Relaxed structures from a DFT study of a Si dangling bond (backed by three Si) near the interface of Al2O3 on Si(001)

They can include metastable forms and reference structures, such as a clean host or a free molecule. Learned potentials proposed many of the starting structures, and made any amorphous part.

A reaction's end (Al54H5O93Si104, net moment 1 μB), relaxed in r2SCAN:
256
Lattice="10.8885 0 0 0 10.8885 0 0.0498 0.3116 31.9149" pbc="T T T"
O 1.453 4.243 0.037
O 4.035 7.092 0.108
Si 8.37 2.581 0.547
Si 0.239 5.295 0.526
Si 5.108 5.92 0.53
Si 6.007 10.429 0.49
Si 7.739 8.761 0.636
Si 10.699 0.44 0.676
Si 2.565 3.187 0.694
Si 3.043 8.254 0.713
Si 6.87 1.335 1.84
Si 1.386 6.96 1.808
Si 6.808 6.971 1.838
Si 9.568 4.163 1.875
Si 9.498 9.694 1.878
Si 1.434 1.548 1.956
Si 4.109 4.338 1.98
Si 4.315 9.678 1.998
Si 2.846 0.154 3.233
Si 5.519 2.837 3.152
Si 8.209 5.588 3.163
Si 0.037 8.312 3.173
Si 8.212 0.133 3.347
Si 0.012 2.853 3.323
Si 2.713 5.657 3.311
Si 5.546 8.266 3.372
Si 6.862 4.212 4.545
Si 4.161 1.534 4.6
Si 1.389 4.243 4.645
Si 9.563 6.954 4.564
Si 1.423 9.67 4.552
Si 9.573 1.495 4.685
Si 4.113 6.954 4.674
Si 6.887 9.638 4.707
Si 0.08 0.12 5.969
Si 5.496 0.154 5.991
Si 2.778 2.871 5.971
Si 8.2 2.885 5.981
Si 0.027 5.609 5.975
Si 5.499 5.555 5.952
Si 2.755 8.333 5.982
Si 8.251 8.278 6.017
Si 1.423 1.493 7.338
Si 4.143 4.22 7.331
Si 9.568 4.238 7.344
Si 6.855 6.914 7.342
Si 1.408 6.959 7.343
Si 4.121 9.678 7.347
Si 9.617 9.658 7.347
Si 6.859 1.513 7.356
Si 2.767 0.133 8.717
Si 8.247 0.138 8.694
Si 0.043 2.856 8.691
Si 5.49 2.874 8.704
Si 2.786 5.586 8.686
Si 8.217 5.579 8.721
Si 0.066 8.312 8.719
Si 5.491 8.297 8.69
Si 4.137 1.5 10.046
Si 1.414 4.223 10.037
Si 6.88 9.655 10.04
Si 9.583 1.497 10.094
Si 6.861 4.214 10.079
Si 4.144 6.932 10.075
Si 9.581 6.963 10.063
Si 1.405 9.666 10.099
Si 5.543 0.163 11.373
Si 2.753 2.836 11.389
Si 0.053 5.591 11.39
Si 5.545 5.598 11.447
Si 2.767 8.284 11.431
Si 8.226 8.309 11.441
Si 0.04 0.128 11.482
Si 8.192 2.842 11.456
Si 4.169 4.163 12.698
Si 9.558 4.259 12.743
Si 4.197 9.674 12.676
Si 1.417 1.504 12.817
Si 1.382 6.925 12.796
Si 6.854 1.461 12.856
Si 6.923 6.948 12.855
Si 9.53 9.67 12.863
Si 2.824 5.505 14.009
Si 10.859 2.889 14.104
Si 5.543 8.402 14.092
Si 2.871 10.989 14.066
Si 5.462 2.842 14.165
Si 8.287 5.559 14.243
Si 10.873 8.268 14.189
Si 8.172 11.01 14.314
Si 4.173 6.949 15.244
Si 1.449 4.182 15.372
Si 1.461 9.661 15.366
Si 6.843 4.164 15.531
Si 4.115 1.467 15.569
Si 9.529 1.601 15.607
Si 9.585 6.939 15.719
Si 6.751 9.656 15.727
Si 0.564 0.614 16.419
Si 2.204 2.314 16.598
Si 5.663 5.84 16.636
Si 2.708 8.116 16.599
Si 0.53 5.801 16.755
Si 5.589 0.414 17.103
Si 7.954 2.711 17.06
O 1.641 6.965 17.134
Si 7.899 8.061 17.061
O 6.808 6.838 17.318
O 6.954 1.374 17.523
H 4.835 5.283 17.724
H 10.52 8.615 17.652
O 3.594 8.734 17.79
H 0.161 9.115 17.806
O 0.418 5.057 18.21
O 2.257 2.428 18.26
O 8.265 3.354 18.484
O 8.36 8.73 18.451
O 5.191 0.356 18.745
Al 1.069 3.659 19.24
O 1.44 10.092 19.244
Al 1.63 0.904 19.251
Al 7.004 0.892 19.424
Al 3.743 8.274 19.446
O 8.764 0.607 19.593
O 0.322 2.072 19.606
O 2.504 4.721 19.592
O 5.441 7.641 19.586
O 5.429 4.715 19.816
Al 1.159 6.074 19.756
O 7.926 5.628 19.864
Al 6.266 6.179 20.01
O 2.233 7.519 19.977
Al 8.61 9.641 19.958
O 10.685 7.222 20.102
Al 7.615 3.79 20.151
O 6.563 2.304 20.323
Al 0.845 8.816 20.336
Al 4.431 0.202 20.432
O 6.888 10.196 20.394
O 2.888 1.054 20.505
Al 9.833 1.612 20.593
Al 3.91 4.449 20.565
O 0.286 4.689 20.579
Al 9.119 6.647 20.713
O 4.27 9.395 20.716
O 10.152 9.635 20.799
Al 6.018 8.7 21.002
O 8.072 8.118 21.108
O 9.065 3.136 21.151
O 4.132 3.056 21.62
O 6.096 6.647 21.769
O 5.194 0.747 21.946
O 10.634 0.947 22.005
O 3.408 5.516 21.995
Al 2.824 1.911 22.058
Al 5.841 2.513 22.07
O 6.928 4.071 22.05
Al 10.439 4.443 22.144
O 1.378 9.237 22.094
O 9.086 5.698 22.238
O 1.531 3.12 22.369
Al 10.638 10.054 22.502
Al 4.651 6.482 22.75
O 6.209 9.141 22.764
O 7.359 1.677 22.901
Al 8.213 8.456 22.905
Al 6.662 10.936 22.897
Al 8.327 3.121 22.963
Al 2.179 4.652 22.965
O 0.723 5.611 23.056
Al 7.227 5.583 23.1
O 10.002 8.317 23.179
O 8.352 10.231 23.243
O 2.184 0.897 23.332
O 3.977 7.976 23.265
O 10.071 3.171 23.436
Al 2.426 8.792 23.398
Al 0.431 1.811 23.497
Al 10.907 7 23.944
O 5.294 2.747 23.965
O 5.492 5.582 23.977
O 7.659 7.153 23.963
O 10.74 10.852 24.222
O 7.955 4.351 24.306
Al 4.984 9.189 24.284
O 2.998 4.142 24.419
O 5.742 10.84 24.506
O 1.465 7.86 24.563
Al 4.756 4.221 24.706
O 3.205 9.769 24.727
Al 9.131 10.508 24.83
Al 2.16 0.463 25.089
Al 5.087 1.438 25.089
O 1.049 2.07 25.288
O 10.253 6.167 25.354
Al 8.872 5.069 25.591
O 5.712 8.296 25.65
O 3.458 1.592 25.703
Al 7.403 7.689 25.653
O 8.553 9.066 25.691
Al 2.318 3.178 25.848
O 8.566 0.629 26.186
Al 2.007 8.457 26.186
O 7.722 6.103 26.446
O 1.433 10.239 26.425
O 4.496 4.36 26.483
O 1.851 4.927 26.539
O 5.886 2.038 26.562
O 9.875 4.233 26.811
O 3.472 7.45 26.756
Al 0.284 5.757 26.91
Al 3.389 5.716 27.059
Al 7.363 1.387 27.178
O 0.805 7.535 27.172
Al 5.185 8.12 27.417
Al 8.233 9.767 27.358
O 2.736 2.908 27.733
Al 4.73 2.878 27.674
O 7.262 8.298 27.674
Al 0.412 10.874 27.738
Al 9.679 2.991 27.997
O 9.942 9.734 27.954
O 7.968 2.661 28.183
Al 7.621 6.598 28.172
O 7.056 10.9 28.211
O 10.621 1.53 28.335
O 5.662 6.557 28.267
O 4.686 9.437 28.378
O 9.445 6.894 28.526
Al 10.649 8.143 28.476
O 0.523 5.238 28.678
O 4.436 1.365 28.77
O 3.32 5.292 28.843
Al 2.706 1.552 28.943
Al 1.912 4.204 28.877
O 1.804 10.948 28.926
O 5.605 3.789 28.953
Al 5.459 10.765 29.117
O 7.966 5.236 29.298
Al 5.005 5.411 29.415
Al 7.286 3.649 29.534
Al 9.821 5.42 29.618
O 9.915 3.525 29.686
O 1.652 2.7 29.894
O 0.573 8.587 29.88
Al 10.856 2.082 30.18
Al 1.412 9.947 30.37
O 5.71 10.924 30.837
O 0.402 0.434 31.027
O 5.53 5.556 31.033
O 7.539 3.166 31.155
O 10.301 6.022 31.169
H 8.207 8.695 31.166
H 3.431 2.874 31.53
O 2.629 9.618 31.499
O 9.789 1.987 31.881

A reaction's end (Al54H5O93Si104, net moment 1 μB), relaxed in r2SCAN:
256
Lattice="10.8885 0 0 0 10.8885 0 0.0498 0.3116 31.9149" pbc="T T T"
O 1.45 4.242 0.041
O 4.037 7.098 0.11
Si 8.371 2.583 0.548
Si 0.237 5.295 0.527
Si 5.108 5.923 0.53
Si 6.005 10.431 0.492
Si 7.738 8.764 0.64
Si 10.7 0.443 0.677
Si 2.564 3.189 0.697
Si 3.042 8.258 0.714
Si 6.869 1.339 1.84
Si 1.384 6.963 1.807
Si 6.807 6.974 1.842
Si 9.567 4.166 1.88
Si 9.498 9.699 1.88
Si 1.433 1.55 1.961
Si 4.109 4.342 1.98
Si 4.313 9.682 2.002
Si 2.845 0.159 3.24
Si 5.52 2.842 3.152
Si 8.209 5.593 3.168
Si 0.038 8.317 3.174
Si 8.211 0.139 3.348
Si 0.013 2.857 3.329
Si 2.713 5.663 3.31
Si 5.546 8.271 3.376
Si 4.163 1.543 4.604
Si 6.861 4.217 4.55
Si 1.393 4.252 4.648
Si 9.564 6.961 4.567
Si 1.42 9.674 4.557
Si 9.571 1.499 4.689
Si 4.11 6.959 4.678
Si 6.888 9.645 4.71
Si 0.074 0.122 5.976
Si 5.498 0.163 5.995
Si 2.784 2.884 5.976
Si 8.201 2.891 5.986
Si 0.03 5.617 5.978
Si 5.497 5.561 5.957
Si 2.754 8.339 5.987
Si 8.254 8.287 6.021
Si 1.423 1.502 7.33
Si 4.147 4.231 7.348
Si 9.57 4.246 7.345
Si 6.855 6.922 7.34
Si 4.121 9.687 7.348
Si 6.86 1.521 7.365
Si 1.407 6.969 7.352
Si 9.613 9.663 7.364
Si 2.765 0.15 8.71
Si 8.239 0.146 8.711
Si 0.048 2.861 8.687
Si 5.499 2.884 8.721
Si 2.787 5.601 8.7
Si 8.219 5.59 8.718
Si 0.066 8.317 8.736
Si 5.493 8.307 8.689
Si 4.132 1.509 10.049
Si 1.413 4.226 10.039
Si 9.591 1.509 10.097
Si 6.88 4.23 10.091
Si 4.15 6.954 10.084
Si 9.574 6.962 10.075
Si 1.409 9.689 10.1
Si 6.864 9.662 10.056
Si 5.512 0.165 11.39
Si 2.761 2.852 11.396
Si 0.044 5.577 11.397
Si 5.553 5.613 11.447
Si 2.779 8.325 11.435
Si 8.22 8.316 11.448
Si 0.044 0.145 11.489
Si 8.222 2.86 11.471
Si 4.182 4.179 12.701
Si 1.386 6.942 12.748
Si 4.167 9.712 12.749
Si 1.422 1.528 12.825
Si 6.851 1.474 12.824
Si 9.592 4.246 12.807
Si 6.915 6.962 12.867
Si 9.53 9.681 12.859
Si 2.839 5.564 13.969
Si 2.824 0.159 14.142
Si 10.887 8.256 14.15
Si 5.539 8.417 14.126
Si 0.037 2.886 14.178
Si 5.49 2.853 14.155
Si 8.154 0.148 14.281
Si 8.281 5.566 14.254
Si 4.156 6.965 15.273
Si 1.527 4.259 15.38
Si 1.423 9.652 15.375
Si 4.144 1.515 15.594
Si 9.527 1.588 15.588
Si 6.841 4.175 15.553
Si 9.597 6.954 15.695
Si 6.777 9.674 15.732
Si 2.68 8.141 16.62
Si 0.525 5.839 16.748
Si 5.676 5.87 16.652
Si 10.871 10.917 16.66
Si 2.931 3.054 16.809
Si 5.612 0.423 17.099
Si 7.975 2.709 17.056
Si 7.953 8.08 17.052
O 1.571 7.044 17.195
O 6.843 6.874 17.283
H 0.868 0.918 17.439
O 6.979 1.372 17.528
H 10.067 10.073 17.554
H 4.885 5.354 17.784
O 3.598 8.745 17.795
O 2.182 2.458 18.165
O 0.407 5.061 18.186
O 8.308 3.342 18.482
O 8.439 8.694 18.459
O 5.199 0.367 18.736
Al 1.619 0.878 19.182
Al 1.023 3.656 19.223
O 1.436 10.057 19.224
Al 7.017 0.887 19.424
Al 3.745 8.266 19.446
O 8.777 0.601 19.601
O 0.341 2.057 19.622
O 2.478 4.694 19.588
O 5.445 7.629 19.586
Al 1.152 6.074 19.735
O 5.395 4.713 19.82
O 7.92 5.614 19.857
Al 6.257 6.159 20.02
O 2.246 7.498 19.99
Al 8.627 9.627 19.96
Al 7.651 3.776 20.147
O 10.686 7.229 20.079
O 6.577 2.308 20.31
Al 0.852 8.808 20.332
Al 4.425 0.204 20.411
O 2.881 1.061 20.447
O 6.901 10.177 20.361
Al 9.848 1.597 20.602
Al 3.886 4.443 20.569
O 0.247 4.702 20.551
Al 9.125 6.633 20.697
O 4.275 9.396 20.704
O 10.163 9.634 20.808
Al 6.022 8.7 20.987
O 8.082 8.107 21.104
O 9.083 3.124 21.157
O 4.117 3.039 21.611
O 6.103 6.633 21.772
O 5.211 0.74 21.916
O 10.632 0.94 22.021
Al 2.782 1.914 22.012
O 6.934 4.063 22.043
O 3.405 5.508 21.998
Al 5.84 2.509 22.055
Al 10.447 4.43 22.137
O 1.387 9.23 22.094
O 9.088 5.69 22.229
O 1.507 3.139 22.341
Al 10.649 10.045 22.508
Al 4.655 6.472 22.747
O 6.211 9.139 22.749
O 7.362 1.671 22.893
Al 8.219 8.447 22.898
Al 6.666 10.933 22.891
Al 8.326 3.117 22.966
Al 2.176 4.65 22.967
O 0.722 5.61 23.046
Al 7.231 5.579 23.091
O 10.008 8.312 23.181
O 8.354 10.223 23.243
O 2.174 0.917 23.314
O 3.983 7.964 23.262
O 10.069 3.168 23.447
Al 2.433 8.777 23.393
Al 0.421 1.806 23.507
Al 10.911 6.994 23.942
O 5.298 2.742 23.954
O 5.493 5.574 23.976
O 7.661 7.149 23.958
O 10.747 10.839 24.231
O 7.953 4.348 24.304
Al 4.987 9.187 24.271
O 2.995 4.13 24.416
O 5.745 10.837 24.495
O 1.472 7.85 24.564
Al 4.756 4.212 24.699
O 3.21 9.779 24.696
Al 9.133 10.497 24.829
Al 2.162 0.456 25.071
Al 5.088 1.433 25.078
O 1.048 2.062 25.289
O 10.257 6.159 25.351
Al 8.873 5.064 25.586
Al 7.402 7.684 25.646
O 5.713 8.296 25.643
O 3.458 1.585 25.69
O 8.556 9.057 25.692
Al 2.322 3.166 25.845
O 8.565 0.621 26.181
Al 2.001 8.444 26.191
O 7.726 6.101 26.442
O 1.445 10.229 26.421
O 4.497 4.352 26.477
O 1.854 4.919 26.542
O 5.885 2.029 26.555
O 9.875 4.228 26.808
O 3.472 7.446 26.752
Al 0.285 5.748 26.907
Al 3.395 5.711 27.055
Al 7.361 1.38 27.173
O 0.802 7.526 27.174
Al 5.189 8.118 27.413
Al 8.235 9.76 27.358
O 2.74 2.898 27.727
Al 4.734 2.872 27.671
O 7.258 8.294 27.673
Al 0.418 10.869 27.731
Al 9.679 2.984 27.992
O 9.946 9.73 27.95
O 7.967 2.654 28.178
Al 7.621 6.594 28.168
O 7.057 10.894 28.21
O 10.624 1.526 28.329
O 5.66 6.55 28.259
O 4.687 9.432 28.378
O 9.442 6.894 28.53
Al 10.648 8.138 28.478
O 0.521 5.232 28.676
O 4.439 1.36 28.768
O 3.322 5.286 28.838
Al 2.709 1.547 28.941
Al 1.912 4.199 28.865
O 1.806 10.944 28.924
O 5.606 3.784 28.951
Al 5.46 10.76 29.117
O 7.965 5.23 29.293
Al 5.006 5.407 29.412
Al 7.288 3.643 29.53
Al 9.819 5.415 29.617
O 9.912 3.519 29.681
O 1.653 2.698 29.888
O 0.574 8.585 29.881
Al 10.858 2.08 30.176
Al 1.411 9.946 30.37
O 5.71 10.921 30.837
O 0.403 0.435 31.027
O 5.528 5.561 31.031
O 7.541 3.167 31.154
O 10.297 6.016 31.169
H 8.206 8.697 31.17
H 3.427 2.875 31.531
O 2.628 9.622 31.499
O 9.791 1.99 31.881

A reaction's end (Al54H5O93Si104, net moment 1 μB), relaxed in r2SCAN:
256
Lattice="10.8885 0 0 0 10.8885 0 0.0498 0.3116 31.9149" pbc="T T T"
O 1.453 4.243 0.036
O 4.035 7.092 0.106
Si 8.37 2.581 0.546
Si 0.239 5.295 0.525
Si 5.108 5.92 0.529
Si 6.007 10.429 0.489
Si 7.738 8.761 0.634
Si 10.699 0.44 0.675
Si 2.565 3.187 0.692
Si 3.042 8.255 0.712
Si 6.87 1.335 1.839
Si 1.386 6.96 1.807
Si 6.808 6.971 1.837
Si 9.568 4.163 1.874
Si 9.498 9.694 1.877
Si 1.434 1.547 1.955
Si 4.109 4.338 1.979
Si 4.315 9.678 1.996
Si 2.846 0.154 3.232
Si 5.519 2.836 3.151
Si 8.209 5.588 3.162
Si 0.037 8.312 3.172
Si 8.212 0.133 3.346
Si 0.011 2.853 3.322
Si 2.713 5.657 3.31
Si 5.546 8.266 3.37
Si 6.862 4.212 4.544
Si 4.161 1.534 4.599
Si 1.389 4.243 4.644
Si 9.563 6.954 4.563
Si 1.423 9.67 4.551
Si 9.573 1.495 4.684
Si 4.113 6.954 4.673
Si 6.887 9.638 4.706
Si 0.079 0.12 5.968
Si 5.496 0.154 5.99
Si 2.778 2.871 5.969
Si 8.2 2.885 5.98
Si 0.027 5.608 5.974
Si 5.498 5.555 5.951
Si 2.755 8.332 5.981
Si 8.251 8.278 6.016
Si 1.423 1.493 7.337
Si 4.142 4.22 7.33
Si 9.568 4.238 7.343
Si 6.855 6.914 7.341
Si 1.407 6.959 7.342
Si 4.121 9.678 7.346
Si 9.617 9.658 7.346
Si 6.859 1.513 7.356
Si 2.767 0.133 8.716
Si 8.247 0.138 8.693
Si 0.043 2.856 8.69
Si 5.489 2.874 8.704
Si 2.786 5.586 8.685
Si 8.217 5.579 8.72
Si 0.066 8.312 8.718
Si 5.491 8.297 8.689
Si 4.137 1.5 10.046
Si 1.414 4.223 10.036
Si 6.88 9.655 10.039
Si 9.583 1.497 10.093
Si 6.861 4.214 10.078
Si 4.143 6.932 10.074
Si 9.581 6.963 10.062
Si 1.404 9.666 10.098
Si 5.543 0.163 11.372
Si 2.753 2.836 11.389
Si 0.053 5.591 11.389
Si 5.545 5.599 11.446
Si 2.767 8.284 11.43
Si 8.226 8.309 11.441
Si 0.04 0.129 11.482
Si 8.193 2.843 11.455
Si 4.169 4.163 12.697
Si 9.559 4.26 12.742
Si 4.197 9.674 12.675
Si 1.417 1.504 12.816
Si 1.382 6.926 12.796
Si 6.854 1.461 12.855
Si 6.923 6.948 12.854
Si 9.53 9.671 12.862
Si 2.824 5.506 14.008
Si 10.859 2.889 14.102
Si 5.543 8.403 14.092
Si 2.871 10.989 14.066
Si 5.462 2.842 14.164
Si 8.287 5.56 14.242
Si 10.873 8.268 14.188
Si 8.172 11.01 14.313
Si 4.173 6.949 15.244
Si 1.449 4.182 15.37
Si 1.461 9.662 15.366
Si 6.843 4.165 15.53
Si 4.115 1.467 15.568
Si 9.529 1.601 15.605
Si 9.584 6.94 15.718
Si 6.751 9.656 15.727
Si 0.565 0.616 16.417
Si 2.205 2.315 16.598
Si 5.663 5.84 16.635
Si 2.708 8.117 16.599
Si 0.53 5.801 16.754
Si 5.589 0.415 17.103
Si 7.954 2.712 17.059
O 1.641 6.965 17.134
Si 7.899 8.061 17.06
O 6.807 6.838 17.319
O 6.955 1.374 17.522
H 10.517 8.624 17.644
H 4.835 5.282 17.723
O 3.594 8.735 17.79
H 0.163 9.119 17.8
O 0.418 5.058 18.209
O 2.257 2.429 18.259
O 8.266 3.354 18.483
O 8.361 8.73 18.45
O 5.191 0.357 18.744
Al 1.63 0.906 19.25
Al 1.069 3.66 19.239
O 1.439 10.094 19.243
Al 7.004 0.893 19.423
Al 3.743 8.275 19.446
O 8.764 0.607 19.591
O 0.322 2.074 19.605
O 2.503 4.723 19.592
O 5.44 7.642 19.587
O 5.428 4.717 19.814
Al 1.159 6.075 19.754
O 7.927 5.629 19.863
Al 6.266 6.179 20.01
O 2.233 7.521 19.977
Al 8.611 9.642 19.957
Al 7.616 3.791 20.15
O 10.685 7.224 20.099
O 6.563 2.305 20.321
Al 0.845 8.817 20.336
Al 4.431 0.204 20.431
O 6.888 10.197 20.393
O 2.888 1.056 20.503
Al 9.833 1.613 20.592
Al 3.91 4.451 20.564
O 0.284 4.691 20.577
Al 9.119 6.647 20.711
O 4.27 9.397 20.715
O 10.152 9.636 20.798
Al 6.017 8.702 21.001
O 8.072 8.119 21.107
O 9.066 3.137 21.151
O 4.131 3.057 21.619
O 6.097 6.646 21.769
O 5.194 0.748 21.945
O 10.634 0.949 22.005
O 6.928 4.071 22.049
O 3.408 5.517 21.994
Al 2.824 1.913 22.056
Al 5.841 2.514 22.069
Al 10.44 4.444 22.143
O 1.378 9.238 22.093
O 9.086 5.699 22.236
O 1.531 3.122 22.367
Al 10.638 10.056 22.502
Al 4.652 6.483 22.749
O 6.209 9.142 22.762
O 7.359 1.678 22.899
Al 8.213 8.456 22.904
Al 6.663 10.937 22.895
Al 8.327 3.122 22.962
Al 2.179 4.654 22.964
O 0.723 5.612 23.055
Al 7.227 5.585 23.098
O 10.002 8.318 23.178
O 8.353 10.232 23.242
O 2.183 0.899 23.331
O 3.977 7.976 23.264
O 10.071 3.172 23.436
Al 2.427 8.793 23.397
Al 0.43 1.812 23.497
Al 10.908 7.001 23.943
O 5.295 2.748 23.963
O 5.493 5.583 23.977
O 7.659 7.154 23.962
O 10.74 10.852 24.221
O 7.955 4.352 24.305
Al 4.984 9.19 24.282
O 2.998 4.142 24.418
O 5.743 10.841 24.505
O 1.466 7.861 24.562
Al 4.756 4.222 24.705
O 3.206 9.771 24.724
Al 9.131 10.508 24.829
Al 2.161 0.464 25.087
Al 5.088 1.439 25.088
O 1.049 2.071 25.287
O 10.253 6.168 25.353
Al 8.872 5.07 25.589
O 5.712 8.297 25.649
O 3.459 1.593 25.701
Al 7.403 7.69 25.651
O 8.552 9.066 25.69
Al 2.318 3.179 25.846
O 8.566 0.63 26.184
Al 2.006 8.457 26.185
O 7.722 6.104 26.444
O 1.434 10.239 26.424
O 4.496 4.36 26.482
O 1.851 4.928 26.538
O 5.886 2.038 26.56
O 9.875 4.234 26.809
O 3.472 7.451 26.755
Al 0.284 5.757 26.909
Al 3.389 5.717 27.058
Al 7.363 1.388 27.177
O 0.805 7.535 27.171
Al 5.186 8.121 27.416
Al 8.233 9.767 27.358
O 2.736 2.908 27.732
Al 4.73 2.879 27.673
O 7.262 8.298 27.673
Al 0.412 10.874 27.736
Al 9.679 2.991 27.995
O 9.942 9.734 27.953
O 7.968 2.662 28.182
Al 7.621 6.598 28.171
O 7.056 10.9 28.21
O 10.621 1.531 28.333
O 5.662 6.558 28.266
O 4.686 9.437 28.378
O 9.445 6.895 28.525
Al 10.649 8.143 28.475
O 0.523 5.238 28.677
O 4.435 1.366 28.768
O 3.32 5.292 28.842
Al 2.706 1.552 28.941
Al 1.912 4.204 28.876
O 1.804 10.948 28.924
O 5.605 3.789 28.952
Al 5.458 10.765 29.116
O 7.966 5.236 29.297
Al 5.005 5.412 29.413
Al 7.286 3.65 29.533
Al 9.821 5.42 29.617
O 9.915 3.525 29.684
O 1.652 2.7 29.893
O 0.573 8.588 29.879
Al 10.856 2.082 30.179
Al 1.412 9.947 30.368
O 5.71 10.925 30.835
O 0.402 0.434 31.026
O 5.53 5.557 31.032
O 7.539 3.166 31.154
O 10.301 6.022 31.168
H 8.206 8.694 31.164
H 3.431 2.874 31.528
O 2.628 9.618 31.497
O 9.789 1.987 31.879
